Relaxed surfaces of WTiMnGe3Co3 (Pmn21)

Miller indices refer to the conventional cell with roughly a = 3.9 Å, b = 11.8 Å, c = 5.6 Å. A slab's termination, or an adsorbate's site, needn't be the most stable one. Unless it was free, the lattice is the bulk crystal's, which may come from another functional.

A (010) slab (6 Co, 6 Ge, 2 Mn, 2 Ti and 2 W atoms, net moment 7.9 μB), relaxed in RPBE:
18
Lattice="3.9947 0 0 0 5.6395 0 0 0 24.7711" pbc="T T F"
Co 1.997 1.524 7.449
Ge 0 2.764 7.405
Mn 0 0.068 7.472
Ti 1.997 2.796 9.32
Co 0 4.254 9.402
Ge 1.997 5.632 9.359
Ge 0 2.792 11.35
Co 1.997 1.356 11.441
W 0 5.618 11.363
Co 0 4.176 13.331
W 1.997 2.798 13.408
Ge 1.997 5.612 13.422
Co 1.997 1.435 15.369
Ge 0 2.812 15.412
Ti 0 5.616 15.451
Mn 1.997 2.888 17.299
Co 0 4.344 17.322
Ge 1.997 5.583 17.366

A (010) slab with N added as an adsorbate (12 Co, 12 Ge, 4 Mn, 1 N, 4 Ti and 4 W atoms, net moment 14.5 μB), relaxed in RPBE with the first 24 atoms held:
37
Lattice="3.9947 5.6395 0 -3.9947 5.6395 0 0 0 24.7711" pbc="T T F"
Mn 0 0.068 6.222
Ge 0 2.764 6.155
Mn 0 5.707 6.222
Co -1.997 7.164 6.199
Co 1.997 7.164 6.199
Ge 0 8.403 6.155
Ge -1.997 5.632 8.109
Ge 1.997 5.632 8.109
Ti -1.997 8.436 8.07
Ti 1.997 8.436 8.07
Co 0 4.254 8.152
Co 0 9.894 8.152
Ge 0 2.792 10.1
W 0 5.618 10.113
Ge 0 8.431 10.1
W 0 11.258 10.113
Co -1.997 6.996 10.191
Co 1.997 6.996 10.191
Co 0 4.176 12.081
Co 0 9.816 12.081
Ge -1.997 5.612 12.172
Ge 1.997 5.612 12.172
W -1.997 8.438 12.158
W 1.997 8.438 12.158
Ge 0 2.812 14.081
Co -2.004 7.066 14.105
Co 2.004 7.066 14.105
Ti 0 5.673 14.172
Ge 0 8.447 14.248
Ti 0 11.235 14.234
Ge -1.984 5.478 16.046
Ge 1.984 5.478 16.046
Co 0 9.902 16.121
Mn -1.773 2.617 16.229
Mn 1.773 2.617 16.229
Co 0 4.32 16.187
N 0 2.648 16.818

A (010) slab with N added as an adsorbate (12 Co, 12 Ge, 4 Mn, 1 N, 4 Ti and 4 W atoms, net moment 12.9 μB), relaxed in RPBE with the first 24 atoms held:
37
Lattice="3.9947 5.6395 0 -3.9947 5.6395 0 0 0 24.7711" pbc="T T F"
Mn 0 0.068 6.222
Ge 0 2.764 6.155
Mn 0 5.707 6.222
Co -1.997 7.164 6.199
Co 1.997 7.164 6.199
Ge 0 8.403 6.155
Ge -1.997 5.632 8.109
Ge 1.997 5.632 8.109
Ti -1.997 8.436 8.07
Ti 1.997 8.436 8.07
Co 0 4.254 8.152
Co 0 9.894 8.152
Ge 0 2.792 10.1
W 0 5.618 10.113
Ge 0 8.431 10.1
W 0 11.258 10.113
Co -1.997 6.996 10.191
Co 1.997 6.996 10.191
Co 0 4.176 12.081
Co 0 9.816 12.081
Ge -1.997 5.612 12.172
Ge 1.997 5.612 12.172
W -1.997 8.438 12.158
W 1.997 8.438 12.158
Co -1.997 7.086 14.101
Co 1.997 7.069 14.132
Ge -0.003 2.796 14.155
Ti -0.022 5.595 14.228
Ge 0.003 8.436 14.155
Ti 0.022 11.234 14.229
Mn -1.997 2.9 16.036
Mn -1.997 8.434 15.987
Co 0.014 4.265 16.063
Ge 1.997 5.541 16.095
Co -0.014 9.904 16.063
Ge -1.997 5.681 16.224
N -1.997 7.416 17.26

A (010) slab (12 Co, 12 Ge, 4 Mn, 4 Ti and 4 W atoms, net moment 15.9 μB), relaxed in RPBE with the first 24 atoms held:
36
Lattice="3.9947 5.6395 0 -3.9947 5.6395 0 0 0 24.7711" pbc="T T F"
Mn 0 0.068 6.222
Ge 0 2.764 6.155
Mn 0 5.707 6.222
Co -1.997 7.164 6.199
Co 1.997 7.164 6.199
Ge 0 8.403 6.155
Ge -1.997 5.632 8.109
Ge 1.997 5.632 8.109
Ti -1.997 8.436 8.07
Ti 1.997 8.436 8.07
Co 0 4.254 8.152
Co 0 9.894 8.152
Ge 0 2.792 10.1
W 0 5.618 10.113
Ge 0 8.431 10.1
W 0 11.258 10.113
Co -1.997 6.996 10.191
Co 1.997 6.996 10.191
Co 0 4.176 12.081
Co 0 9.816 12.081
Ge -1.997 5.612 12.172
Ge 1.997 5.612 12.172
W -1.997 8.438 12.158
W 1.997 8.438 12.158
Co -1.998 7.074 14.122
Co 1.998 7.074 14.122
Ge 0 2.81 14.16
Ti 0 5.614 14.201
Ge 0 8.45 14.16
Ti 0 11.251 14.202
Mn -2 2.889 16.048
Mn 2 2.889 16.048
Co 0 4.342 16.07
Ge -1.998 5.581 16.117
Ge 1.998 5.581 16.117
Co 0 9.983 16.071
